Relaxed structures from a DFT study of S on C's site at the Si core of the basal 90° Shockley partial in SiC (P63mc)

They can include metastable forms and reference structures, such as a clean host or a free molecule. Learned potentials proposed many of the starting structures, and made any amorphous part.

The defect in the dipole's cell (C447SSi448, charge +2), relaxed in r2SCAN:
896
Lattice="19.5527 -20.1928 -1.5565 17.7566 20.1928 1.5522 0 0 12.3107" pbc="T T T"
Si 8.976 -2.387 -0.185
C 8.891 -5.504 -0.063
C 17.585 -17.962 -0.013
Si 19.379 -17.338 -0.009
C 19.457 -15.447 -0.011
Si 15.942 -14.789 -0.011
Si 21.247 -14.822 -0.011
C 15.97 -12.903 -0.011
C 21.284 -12.92 -0.013
Si 14.206 -12.271 -0.012
Si 19.513 -12.286 -0.012
Si 24.852 -12.316 -0.019
C 14.204 -10.401 -0.013
C 19.52 -10.395 -0.011
C 24.863 -10.401 -0.013
Si 12.428 -9.788 -0.014
Si 17.741 -9.764 -0.011
Si 23.08 -9.76 -0.012
Si 28.432 -9.781 -0.013
C 12.411 -7.916 -0.019
C 17.718 -7.872 -0.01
C 23.072 -7.846 -0.009
C 28.442 -7.844 -0.007
Si 8.884 -7.352 -0.035
Si 14.169 -7.282 -0.012
Si 30.245 -7.26 -0.003
Si 19.485 -7.241 -0.009
Si 24.848 -7.208 -0.006
C 14.128 -5.406 -0.009
C 19.432 -5.351 -0.007
C 24.822 -5.289 -0.004
C 30.274 -5.32 -0.005
Si 10.645 -4.887 -0.019
Si 5.414 -4.812 -0.021
Si 15.87 -4.748 -0.006
Si 21.191 -4.707 -0.008
Si 32.106 -4.71 -0.007
Si 26.6 -4.636 0.04
C 10.654 -3.056 -0.009
C 5.495 -2.926 -0.019
C 15.77 -2.857 0.001
C 21.075 -2.81 -0.009
C 32.214 -2.794 -0.002
Si 13.985 -2.254 0.003
Si 3.798 -2.237 0.01
Si 19.251 -2.196 -0.004
Si 24.561 -2.104 0.031
C 13.782 -0.367 0.027
C 19.047 -0.311 -0.002
C 36.02 -0.301 -0.006
C 26.515 -2.692 0.12
C 4.06 -0.345 0.071
Si 5.938 0.243 0.122
Si 11.989 0.227 0.07
Si 30.544 -2.035 0.189
Si 27.145 0.557 0.39
Si 9.406 0.202 1.2
C 8.075 -3.028 1.362
Si 25.056 0.544 1.413
C 8.968 2.094 1.413
C 20.237 -17.978 1.533
C 22.121 -15.465 1.529
C 16.808 -15.43 1.527
Si 23.922 -14.853 1.522
Si 18.588 -14.805 1.527
C 13.325 -12.88 1.528
C 18.623 -12.911 1.526
C 23.953 -12.94 1.522
Si 16.857 -12.278 1.526
Si 22.178 -12.296 1.526
C 11.549 -10.409 1.526
C 16.859 -10.397 1.527
C 22.19 -10.394 1.527
C 27.539 -10.413 1.524
Si 9.772 -9.805 1.524
Si 15.083 -9.774 1.527
Si 20.406 -9.762 1.528
Si 25.758 -9.761 1.525
C 9.765 -7.942 1.511
C 15.062 -7.893 1.525
C 20.389 -7.862 1.53
C 25.761 -7.832 1.529
Si 11.529 -7.324 1.526
Si 16.821 -7.256 1.529
Si 22.16 -7.228 1.531
Si 27.546 -7.199 1.537
C 6.259 -5.456 1.515
C 11.509 -5.464 1.529
C 16.769 -5.371 1.532
C 22.113 -5.331 1.532
C 27.558 -5.263 1.546
Si 8.032 -4.877 1.457
Si 13.24 -4.787 1.529
Si 18.52 -4.726 1.532
Si 23.879 -4.68 1.538
Si 29.385 -4.671 1.544
C 2.896 -2.871 1.541
C 13.166 -2.897 1.541
C 18.406 -2.833 1.535
Si 6.378 -2.358 1.525
Si 11.395 -2.311 1.525
Si 16.602 -2.216 1.542
Si 21.91 -2.171 1.54
C 21.679 -0.29 1.534
C 33.378 -0.278 1.506
Si 19.877 0.332 1.543
Si 35.183 0.344 1.528
Si 29.927 0.426 1.542
C 14.379 2.177 1.55
C 19.718 2.223 1.543
Si 5.186 2.796 1.544
Si 10.752 2.754 1.515
Si 16.148 2.821 1.546
Si 21.457 2.872 1.542
Si 31.864 2.905 1.546
C 5.25 4.697 1.535
C 10.687 4.658 1.53
C 16.066 4.712 1.542
C 21.392 4.753 1.546
C 31.921 4.783 1.543
Si 7.057 5.303 1.508
Si 12.469 5.311 1.539
Si 17.835 5.356 1.543
Si 28.423 5.464 1.548
C 7.077 7.227 1.527
C 12.444 7.223 1.54
C 17.798 7.251 1.543
C 23.117 7.286 1.548
C 28.425 7.324 1.542
Si 10.655 7.843 1.538
Si 16.014 7.867 1.543
Si 21.34 7.89 1.545
Si 26.649 7.92 1.548
C 10.659 9.766 1.543
C 16.008 9.764 1.544
C 21.329 9.767 1.542
C 26.644 9.777 1.538
Si 14.233 10.394 1.544
Si 19.56 10.396 1.543
Si 24.867 10.385 1.54
C 14.255 12.306 1.547
C 19.574 12.287 1.544
C 24.867 12.251 1.535
Si 16.049 12.925 1.546
Si 21.351 12.899 1.542
C 16.102 14.823 1.549
C 21.393 14.781 1.543
Si 17.904 15.449 1.549
C 23.75 -2.783 1.55
C 29.468 -2.761 1.551
Si 33.17 -2.168 1.554
Si 27.659 -2.076 1.619
C 11.154 -0.422 1.592
C 1.351 -0.316 1.55
C 16.386 -0.331 1.559
Si 3.161 0.304 1.567
Si 14.564 0.284 1.583
C 3.357 2.195 1.55
C 30.083 2.3 1.56
C 24.903 2.393 1.552
Si 26.654 3.002 1.605
C 26.662 4.85 1.573
Si 23.14 5.411 1.553
C 18.016 17.346 1.555
Si 16.278 17.998 1.553
C 28.159 -0.233 1.73
C 6.748 -0.522 1.757
C 8.279 -0.527 2.471
Si 8.81 -2.358 2.905
Si 8.883 -7.339 3.045
C 8.879 -5.48 3.02
Si 10.618 -4.831 3.049
Si 24.669 -2.114 3.048
C 24.401 -0.235 3.003
C 30.826 -0.245 3.016
Si 7.944 2.716 2.971
C 7.955 4.641 3.026
C 17.579 -17.962 3.065
Si 19.374 -17.337 3.069
C 19.454 -15.446 3.066
Si 15.952 -14.777 3.066
Si 21.244 -14.821 3.066
C 15.977 -12.896 3.067
C 21.282 -12.919 3.064
Si 14.208 -12.273 3.068
Si 19.511 -12.286 3.066
Si 24.855 -12.315 3.058
C 14.206 -10.403 3.066
C 19.519 -10.395 3.067
C 24.866 -10.399 3.064
Si 12.431 -9.793 3.064
Si 17.74 -9.766 3.067
Si 23.082 -9.758 3.066
Si 28.433 -9.769 3.065
C 12.417 -7.926 3.059
C 17.718 -7.874 3.068
C 23.076 -7.844 3.068
C 28.443 -7.831 3.074
Si 14.171 -7.283 3.063
Si 19.484 -7.242 3.069
Si 24.854 -7.203 3.069
Si 30.237 -7.218 3.079
C 14.131 -5.407 3.064
C 19.431 -5.352 3.071
C 24.831 -5.287 3.069
C 30.268 -5.293 3.084
Si 5.414 -4.818 3.064
Si 15.87 -4.746 3.071
Si 21.19 -4.709 3.072
Si 32.099 -4.702 3.077
Si 26.616 -4.621 3.08
C 5.502 -2.94 3.072
C 10.576 -2.937 3.056
C 15.766 -2.853 3.078
C 21.068 -2.816 3.075
C 32.195 -2.802 3.081
C 26.574 -2.685 3.078
Si 3.794 -2.247 3.08
Si 13.975 -2.248 3.085
Si 19.249 -2.198 3.077
Si 30.43 -2.105 3.101
C 13.696 -0.366 3.14
C 3.978 -0.349 3.109
C 19.037 -0.314 3.074
C 36.012 -0.301 3.077
Si 5.771 0.24 3.146
Si 0.518 0.324 3.094
Si 17.237 0.312 3.087
Si 22.537 0.366 3.052
Si 32.576 0.37 3.055
C 6.071 2.131 3.067
C 11.661 2.119 3.086
C 17.065 2.205 3.082
C 22.348 2.25 3.082
C 32.713 2.258 3.076
C 27.524 2.38 3.148
Si 2.494 2.832 3.092
Si 13.45 2.78 3.089
Si 18.817 2.846 3.08
Si 24.061 2.937 3.103
Si 34.493 2.877 3.077
Si 29.273 3.012 3.095
C 13.376 4.68 3.08
C 18.738 4.732 3.081
C 24.027 4.804 3.102
C 29.298 4.856 3.083
Si 9.759 5.274 3.065
Si 15.155 5.333 3.082
Si 20.495 5.377 3.083
Si 31.07 5.443 3.082
Si 25.778 5.451 3.108
C 9.758 7.205 3.075
C 15.122 7.237 3.082
C 20.462 7.264 3.083
C 25.768 7.313 3.091
Si 7.977 7.854 3.07
Si 13.335 7.853 3.082
Si 18.682 7.878 3.082
Si 23.992 7.908 3.086
Si 29.309 7.923 3.082
C 13.335 9.762 3.083
C 18.673 9.766 3.082
C 23.983 9.772 3.08
Si 11.558 10.401 3.086
Si 16.902 10.396 3.083
Si 22.212 10.392 3.081
C 11.576 12.329 3.094
C 16.922 12.296 3.084
C 22.218 12.271 3.08
Si 13.377 12.939 3.087
Si 18.706 12.917 3.084
Si 23.993 12.869 3.073
C 13.419 14.846 3.088
C 18.759 14.807 3.086
Si 20.547 15.427 3.084
Si 15.239 15.461 3.089
C 15.355 17.362 3.093
Si 18.925 17.981 3.095
Si 11.818 0.218 3.187
Si 27.871 0.574 3.448
Si 8.342 0.212 4.292
C 8.06 -3.007 4.496
Si 29.97 0.553 4.469
C 8.797 2.081 4.502
C 20.236 -17.976 4.606
C 22.121 -15.463 4.603
C 16.806 -15.432 4.605
Si 23.921 -14.85 4.596
Si 18.587 -14.806 4.606
C 13.322 -12.887 4.606
C 18.623 -12.912 4.605
C 23.953 -12.938 4.597
Si 16.857 -12.278 4.606
Si 22.178 -12.295 4.602
C 11.549 -10.409 4.603
C 16.859 -10.397 4.606
C 22.19 -10.393 4.604
C 27.538 -10.411 4.6
Si 9.773 -9.806 4.599
Si 15.083 -9.773 4.605
Si 20.407 -9.761 4.605
Si 25.759 -9.758 4.603
C 9.766 -7.945 4.584
C 15.061 -7.891 4.604
C 20.392 -7.859 4.607
C 25.761 -7.829 4.608
Si 11.528 -7.322 4.589
Si 16.82 -7.256 4.606
Si 22.166 -7.224 4.607
Si 27.542 -7.185 4.613
C 6.26 -5.462 4.597
C 11.507 -5.458 4.582
C 16.768 -5.371 4.609
C 22.123 -5.324 4.609
C 27.536 -5.242 4.626
Si 8.023 -4.868 4.556
Si 13.246 -4.798 4.603
Si 18.519 -4.726 4.61
Si 23.896 -4.669 4.607
Si 29.34 -4.613 4.609
C 2.901 -2.866 4.621
C 13.18 -2.918 4.613
C 18.403 -2.834 4.613
C 23.806 -2.765 4.6
C 29.34 -2.634 4.603
Si 11.414 -2.365 4.626
Si 6.381 -2.299 4.608
Si 16.602 -2.217 4.617
Si 21.936 -2.17 4.603
Si 33.151 -2.17 4.608
C 1.369 -0.316 4.64
C 16.399 -0.331 4.624
C 21.685 -0.292 4.581
C 33.37 -0.28 4.606
Si 14.589 0.286 4.64
Si 19.88 0.331 4.602
Si 35.174 0.343 4.616
Si 25.108 0.394 4.6
C 3.372 2.189 4.634
C 14.395 2.18 4.623
C 19.715 2.222 4.617
C 24.954 2.287 4.633
C 30.141 2.396 4.62
Si 10.682 2.681 4.599
Si 5.207 2.781 4.627
Si 16.156 2.824 4.621
Si 21.454 2.87 4.618
Si 31.894 2.945 4.617
C 10.654 4.618 4.61
C 5.257 4.687 4.615
C 16.07 4.714 4.62
C 21.39 4.753 4.621
C 26.661 4.835 4.65
C 31.941 4.811 4.618
Si 7.065 5.29 4.588
Si 12.451 5.291 4.616
Si 17.837 5.357 4.62
Si 23.135 5.421 4.628
Si 28.422 5.456 4.631
C 7.08 7.22 4.604
C 12.435 7.213 4.618
C 17.799 7.252 4.621
C 23.113 7.293 4.625
C 28.425 7.319 4.623
Si 10.652 7.846 4.615
Si 16.014 7.867 4.62
Si 21.338 7.893 4.622
Si 26.65 7.919 4.627
C 10.657 9.768 4.62
C 16.009 9.764 4.621
C 21.328 9.768 4.62
C 26.643 9.776 4.616
Si 14.234 10.397 4.622
Si 19.559 10.396 4.621
Si 24.868 10.387 4.617
C 14.256 12.308 4.624
C 19.574 12.286 4.622
C 24.868 12.256 4.612
Si 16.049 12.925 4.624
Si 21.35 12.898 4.62
C 16.103 14.822 4.626
C 21.392 14.779 4.621
Si 17.904 15.45 4.627
C 18.018 17.348 4.633
Si 16.278 17.997 4.634
Si 27.373 -2.057 4.675
C 6.596 -0.403 4.687
Si 3.19 0.299 4.667
Si 26.662 2.98 4.676
C 11.024 -0.535 4.835
C 26.89 -0.23 4.799
C 9.483 -0.555 5.513
Si 8.976 -2.387 5.97
C 17.585 -17.961 6.14
Si 19.38 -17.337 6.145
C 19.457 -15.447 6.144
Si 15.942 -14.789 6.143
Si 21.247 -14.822 6.143
C 15.97 -12.903 6.144
C 21.284 -12.92 6.142
Si 14.206 -12.271 6.144
Si 19.513 -12.286 6.143
Si 24.853 -12.313 6.135
C 14.204 -10.401 6.143
C 19.52 -10.395 6.144
C 24.865 -10.398 6.141
Si 12.428 -9.788 6.141
Si 17.741 -9.764 6.144
Si 23.082 -9.757 6.143
Si 28.433 -9.77 6.139
C 12.411 -7.916 6.136
C 17.719 -7.872 6.145
C 23.075 -7.843 6.146
C 28.443 -7.832 6.147
Si 8.884 -7.352 6.12
Si 14.169 -7.282 6.143
Si 19.485 -7.241 6.146
Si 24.854 -7.201 6.146
Si 30.237 -7.218 6.135
C 8.89 -5.504 6.092
C 14.128 -5.406 6.146
C 19.432 -5.351 6.147
C 30.267 -5.292 6.134
Si 10.645 -4.887 6.136
Si 5.414 -4.812 6.134
Si 15.87 -4.748 6.149
Si 21.192 -4.707 6.145
Si 32.092 -4.695 6.14
C 10.654 -3.056 6.146
C 5.496 -2.926 6.136
C 21.075 -2.811 6.141
C 32.176 -2.782 6.136
Si 19.252 -2.196 6.148
Si 30.391 -2.101 6.092
C 24.226 -0.257 6.104
C 36.022 -0.302 6.147
C 30.646 -0.211 6.072
Si 22.477 0.356 6.129
Si 32.51 0.382 6.119
C 11.687 2.12 6.141
Si 7.955 2.72 6.09
C 7.958 4.644 6.125
Si 9.759 5.277 6.144
Si 7.978 7.857 6.146
C 24.829 -5.284 6.153
Si 26.614 -4.619 6.183
C 15.77 -2.857 6.156
Si 13.984 -2.254 6.158
Si 3.799 -2.237 6.166
Si 24.627 -2.109 6.165
C 13.781 -0.367 6.183
C 4.06 -0.345 6.226
C 19.047 -0.312 6.152
Si 11.989 0.227 6.226
Si 0.513 0.326 6.166
Si 17.231 0.312 6.165
C 6.101 2.14 6.183
C 17.063 2.204 6.162
C 22.341 2.249 6.153
C 32.701 2.26 6.154
C 27.513 2.355 6.228
Si 2.491 2.835 6.166
Si 13.462 2.792 6.153
Si 18.817 2.843 6.158
Si 24.057 2.94 6.155
Si 34.489 2.874 6.157
Si 29.264 2.961 6.171
C 13.381 4.687 6.155
C 18.737 4.73 6.159
C 24.025 4.805 6.159
C 29.291 4.825 6.168
Si 15.158 5.336 6.157
Si 20.496 5.376 6.16
Si 25.778 5.447 6.181
Si 31.063 5.432 6.159
C 9.758 7.207 6.152
C 15.123 7.239 6.158
C 20.462 7.263 6.161
C 25.768 7.311 6.168
Si 13.335 7.853 6.156
Si 18.682 7.878 6.16
Si 23.992 7.907 6.163
Si 29.31 7.924 6.16
C 13.335 9.762 6.158
C 18.673 9.765 6.16
C 23.984 9.771 6.157
Si 11.558 10.405 6.158
Si 16.902 10.396 6.16
Si 22.212 10.392 6.159
C 11.578 12.328 6.163
C 16.923 12.296 6.162
C 22.219 12.27 6.158
Si 13.376 12.941 6.164
Si 18.706 12.917 6.161
Si 23.993 12.867 6.153
C 13.424 14.846 6.167
C 18.76 14.808 6.164
Si 20.548 15.43 6.163
Si 15.238 15.463 6.166
C 15.348 17.364 6.169
Si 18.93 17.981 6.174
C 26.567 -2.682 6.251
Si 5.938 0.243 6.278
Si 27.16 0.545 6.526
Si 9.406 0.202 7.356
C 8.075 -3.028 7.518
Si 8.032 -4.877 7.613
Si 25.064 0.542 7.559
C 8.968 2.094 7.568
C 20.236 -17.978 7.688
C 22.122 -15.465 7.684
C 16.809 -15.428 7.682
Si 23.922 -14.853 7.676
Si 18.589 -14.804 7.682
C 13.325 -12.882 7.683
C 18.624 -12.91 7.682
C 23.953 -12.94 7.675
Si 16.857 -12.279 7.682
Si 22.178 -12.296 7.68
C 11.549 -10.41 7.682
C 16.859 -10.397 7.682
C 22.19 -10.394 7.681
C 27.539 -10.413 7.676
Si 9.772 -9.805 7.679
Si 15.083 -9.775 7.682
Si 20.406 -9.762 7.683
Si 25.758 -9.761 7.679
C 9.765 -7.942 7.667
C 15.062 -7.893 7.681
C 20.389 -7.862 7.684
C 25.762 -7.831 7.685
Si 11.529 -7.324 7.681
Si 16.821 -7.256 7.684
Si 22.161 -7.228 7.684
Si 27.546 -7.199 7.687
C 6.259 -5.456 7.671
C 11.508 -5.464 7.684
C 16.77 -5.371 7.687
C 22.113 -5.331 7.686
C 27.559 -5.262 7.704
Si 13.24 -4.787 7.685
Si 18.52 -4.726 7.687
Si 23.879 -4.68 7.685
Si 29.386 -4.67 7.676
C 2.897 -2.871 7.696
C 13.166 -2.897 7.697
C 18.406 -2.833 7.689
C 23.752 -2.783 7.679
C 29.47 -2.76 7.669
Si 6.377 -2.358 7.681
Si 11.395 -2.311 7.681
Si 16.602 -2.216 7.696
Si 21.912 -2.171 7.682
Si 33.174 -2.167 7.652
C 11.154 -0.422 7.747
C 1.352 -0.316 7.705
C 16.386 -0.331 7.713
C 21.679 -0.291 7.682
C 33.377 -0.277 7.65
Si 3.161 0.304 7.722
Si 14.564 0.284 7.738
Si 19.878 0.332 7.693
Si 35.183 0.344 7.675
Si 29.922 0.428 7.654
C 3.357 2.195 7.706
C 14.379 2.177 7.705
C 19.718 2.223 7.696
C 30.082 2.301 7.709
C 24.906 2.39 7.709
Si 5.186 2.796 7.699
Si 10.752 2.754 7.67
Si 16.148 2.821 7.701
Si 21.458 2.871 7.693
Si 31.864 2.906 7.695
C 5.25 4.697 7.69
C 10.687 4.658 7.686
C 16.065 4.712 7.697
C 21.392 4.753 7.7
C 26.663 4.847 7.731
C 31.921 4.784 7.697
Si 7.057 5.304 7.663
Si 12.469 5.311 7.694
Si 17.834 5.356 7.698
Si 23.14 5.411 7.705
Si 28.424 5.463 7.704
C 7.077 7.228 7.681
C 12.444 7.224 7.696
C 17.798 7.251 7.698
C 23.117 7.286 7.702
C 28.425 7.323 7.699
Si 10.655 7.845 7.692
Si 16.013 7.867 7.698
Si 21.34 7.89 7.699
Si 26.649 7.92 7.704
C 10.658 9.768 7.695
C 16.009 9.763 7.699
C 21.329 9.767 7.698
C 26.644 9.777 7.694
Si 14.234 10.395 7.698
Si 19.56 10.396 7.699
Si 24.867 10.385 7.695
C 14.256 12.305 7.7
C 19.574 12.287 7.7
C 24.867 12.251 7.69
Si 16.049 12.925 7.7
Si 21.351 12.899 7.697
C 16.103 14.821 7.702
C 21.393 14.781 7.698
Si 17.904 15.448 7.703
C 18.02 17.345 7.708
Si 16.282 17.997 7.701
Si 27.658 -2.078 7.753
Si 26.657 2.997 7.757
C 6.748 -0.522 7.913
C 28.16 -0.236 7.894
C 8.279 -0.527 8.627
Si 30.593 -2.034 8.994
Si 8.81 -2.358 9.061
C 30.843 -0.215 9.143
Si 7.944 2.716 9.126
C 17.58 -17.96 9.22
Si 19.376 -17.336 9.224
C 19.455 -15.446 9.222
Si 15.952 -14.778 9.222
Si 21.245 -14.821 9.221
C 15.976 -12.896 9.222
C 21.283 -12.919 9.219
Si 14.208 -12.274 9.223
Si 19.511 -12.286 9.221
Si 24.854 -12.318 9.212
C 14.206 -10.404 9.222
C 19.519 -10.395 9.222
C 24.865 -10.402 9.217
Si 12.431 -9.793 9.22
Si 17.74 -9.766 9.222
Si 23.08 -9.761 9.22
Si 28.432 -9.78 9.217
C 12.417 -7.926 9.215
C 17.718 -7.874 9.223
C 23.072 -7.846 9.223
C 28.442 -7.843 9.227
Si 8.883 -7.339 9.201
Si 14.171 -7.283 9.218
Si 30.245 -7.26 9.217
Si 19.484 -7.242 9.223
Si 24.849 -7.209 9.221
C 8.879 -5.48 9.175
C 14.131 -5.407 9.219
C 19.43 -5.352 9.226
C 24.825 -5.291 9.226
C 30.276 -5.322 9.224
Si 5.414 -4.818 9.22
Si 10.618 -4.831 9.204
Si 15.87 -4.746 9.226
Si 21.189 -4.709 9.225
Si 32.113 -4.716 9.225
Si 26.604 -4.638 9.224
C 5.501 -2.94 9.228
C 10.576 -2.937 9.211
C 15.767 -2.853 9.233
C 21.069 -2.815 9.224
C 32.237 -2.811 9.218
C 26.525 -2.689 9.215
Si 3.793 -2.247 9.235
Si 13.976 -2.248 9.24
Si 19.248 -2.197 9.229
Si 24.611 -2.109 9.181
C 19.037 -0.314 9.227
C 36.01 -0.3 9.229
C 24.384 -0.229 9.155
Si 0.518 0.325 9.248
Si 17.237 0.313 9.241
Si 22.524 0.37 9.201
Si 32.599 0.388 9.199
C 6.071 2.131 9.222
C 11.661 2.119 9.241
C 17.065 2.205 9.237
C 22.344 2.252 9.236
C 32.718 2.266 9.229
Si 2.494 2.832 9.247
Si 13.45 2.78 9.245
Si 18.817 2.846 9.234
Si 34.498 2.881 9.23
Si 29.276 3.006 9.248
C 7.955 4.641 9.181
C 13.376 4.68 9.235
C 18.738 4.732 9.236
C 29.299 4.85 9.24
Si 9.759 5.274 9.22
Si 15.156 5.333 9.237
Si 20.495 5.377 9.237
Si 31.07 5.441 9.237
C 9.758 7.205 9.229
C 15.123 7.237 9.237
C 20.462 7.264 9.238
C 25.768 7.313 9.246
Si 7.977 7.854 9.223
Si 13.335 7.853 9.236
Si 18.682 7.878 9.237
Si 23.992 7.908 9.241
Si 29.309 7.923 9.238
C 13.335 9.762 9.237
C 18.673 9.766 9.237
C 23.983 9.772 9.235
Si 11.558 10.401 9.232
Si 16.902 10.396 9.237
Si 22.212 10.392 9.236
C 11.576 12.329 9.231
C 16.922 12.297 9.239
C 22.218 12.271 9.235
Si 13.377 12.939 9.236
Si 18.706 12.917 9.239
Si 23.993 12.869 9.229
C 13.419 14.846 9.237
C 18.759 14.807 9.242
Si 20.547 15.427 9.24
Si 15.24 15.461 9.239
C 15.357 17.362 9.237
Si 18.925 17.981 9.249
C 13.696 -0.366 9.295
C 3.977 -0.349 9.265
Si 5.771 0.24 9.301
Si 11.818 0.218 9.342
C 27.526 2.372 9.308
Si 24.055 2.944 9.252
C 24.025 4.808 9.255
Si 25.777 5.451 9.262
Si 27.865 0.567 9.594
Si 8.342 0.212 10.448
Si 29.976 0.536 10.632
C 9.766 -7.945 10.739
Si 11.528 -7.321 10.744
C 11.507 -5.458 10.737
Si 8.023 -4.868 10.711
C 8.06 -3.007 10.651
C 21.679 -0.288 10.736
C 8.797 2.081 10.658
Si 7.064 5.29 10.742
C 20.235 -17.976 10.762
C 22.121 -15.463 10.758
C 16.807 -15.431 10.761
Si 23.921 -14.851 10.752
Si 18.588 -14.805 10.762
C 13.322 -12.889 10.762
C 18.623 -12.911 10.761
C 23.953 -12.939 10.752
Si 16.857 -12.278 10.762
Si 22.178 -12.297 10.757
C 11.549 -10.41 10.758
C 16.859 -10.397 10.762
C 22.19 -10.394 10.76
C 27.537 -10.415 10.755
Si 9.773 -9.806 10.754
Si 15.083 -9.773 10.76
Si 20.406 -9.762 10.761
Si 25.753 -9.77 10.758
C 15.061 -7.891 10.759
C 20.39 -7.86 10.762
C 25.749 -7.843 10.763
Si 16.82 -7.255 10.762
Si 22.163 -7.226 10.762
Si 27.525 -7.233 10.768
C 6.26 -5.462 10.752
C 16.769 -5.371 10.764
C 22.119 -5.325 10.764
C 27.518 -5.276 10.781
Si 29.342 -4.896 10.765
Si 13.246 -4.798 10.759
Si 18.519 -4.726 10.765
Si 23.888 -4.673 10.763
C 2.899 -2.865 10.776
C 13.181 -2.918 10.768
C 18.405 -2.833 10.768
C 23.788 -2.764 10.754
S 29.305 -2.596 10.752
Si 11.415 -2.365 10.781
Si 6.381 -2.299 10.764
Si 16.603 -2.216 10.772
Si 21.919 -2.167 10.758
Si 33.166 -2.158 10.764
Si 27.003 -1.975 10.837
C 6.596 -0.403 10.843
C 1.366 -0.316 10.796
C 16.4 -0.331 10.779
C 33.37 -0.273 10.76
Si 3.189 0.299 10.822
Si 14.59 0.286 10.796
Si 19.874 0.333 10.758
Si 35.18 0.346 10.771
Si 25.055 0.43 10.753
C 3.371 2.189 10.789
C 14.395 2.18 10.778
C 19.712 2.223 10.772
C 24.94 2.305 10.787
C 30.144 2.378 10.776
Si 10.683 2.681 10.754
Si 5.206 2.781 10.782
Si 16.156 2.824 10.776
Si 21.45 2.872 10.773
Si 31.898 2.943 10.773
Si 26.659 2.981 10.832
C 10.655 4.618 10.765
C 5.257 4.687 10.77
C 16.07 4.714 10.775
C 21.389 4.755 10.776
C 26.659 4.835 10.804
C 31.94 4.808 10.774
Si 12.452 5.291 10.771
Si 17.837 5.357 10.775
Si 23.134 5.423 10.783
Si 28.423 5.453 10.787
C 7.08 7.22 10.759
C 12.436 7.212 10.773
C 17.799 7.252 10.776
C 23.113 7.294 10.78
C 28.425 7.316 10.779
Si 10.653 7.843 10.769
Si 16.015 7.867 10.775
Si 21.337 7.893 10.777
Si 26.65 7.919 10.782
C 10.659 9.767 10.773
C 16.009 9.764 10.776
C 21.327 9.769 10.775
C 26.643 9.775 10.771
Si 14.234 10.396 10.775
Si 19.559 10.397 10.776
Si 24.868 10.387 10.773
C 14.255 12.309 10.777
C 19.573 12.287 10.777
C 24.868 12.255 10.767
Si 16.049 12.926 10.778
Si 21.35 12.898 10.775
C 16.102 14.824 10.78
C 21.392 14.779 10.777
Si 17.904 15.45 10.781
C 18.015 17.349 10.787
Si 16.276 17.999 10.783
C 11.024 -0.535 10.991
C 26.834 -0.18 10.953
C 9.483 -0.555 11.668
Si 7.955 2.72 12.245
C 24.21 -0.25 12.264
C 30.677 -0.194 12.258
Si 0.513 0.326 12.322
Si 17.231 0.312 12.322
Si 22.461 0.361 12.289
Si 32.536 0.395 12.288
C 6.101 2.14 12.338
C 11.688 2.12 12.297
C 17.063 2.204 12.318
C 22.335 2.252 12.309
C 32.707 2.266 12.312
Si 2.491 2.835 12.322
Si 13.463 2.792 12.308
Si 18.817 2.844 12.315
Si 24.049 2.949 12.315
Si 34.494 2.878 12.314
Si 29.264 2.953 12.331
C 7.958 4.644 12.28
C 13.381 4.687 12.311
C 18.738 4.73 12.315
C 24.022 4.81 12.316
C 29.292 4.819 12.322
Si 9.759 5.277 12.299
Si 15.159 5.336 12.312
Si 20.495 5.376 12.317
Si 25.777 5.449 12.337
Si 31.063 5.43 12.315
C 9.759 7.207 12.307
C 15.124 7.238 12.313
C 20.462 7.264 12.316
C 25.768 7.312 12.322
Si 7.977 7.852 12.301
Si 13.336 7.851 12.311
Si 18.682 7.878 12.316
Si 23.991 7.907 12.319
Si 29.31 7.924 12.315
C 13.337 9.76 12.313
C 18.673 9.766 12.315
C 23.984 9.771 12.313
Si 11.56 10.394 12.314
Si 16.901 10.396 12.316
Si 22.212 10.392 12.314
C 11.579 12.319 12.318
C 16.921 12.297 12.317
C 22.218 12.27 12.313
Si 13.379 12.935 12.319
Si 18.706 12.917 12.317
Si 23.993 12.866 12.308
C 13.426 14.847 12.322
C 18.759 14.809 12.319
Si 20.547 15.43 12.318
Si 15.244 15.464 12.321
C 15.35 17.365 12.324
Si 18.927 17.982 12.33
C 27.509 2.356 12.382
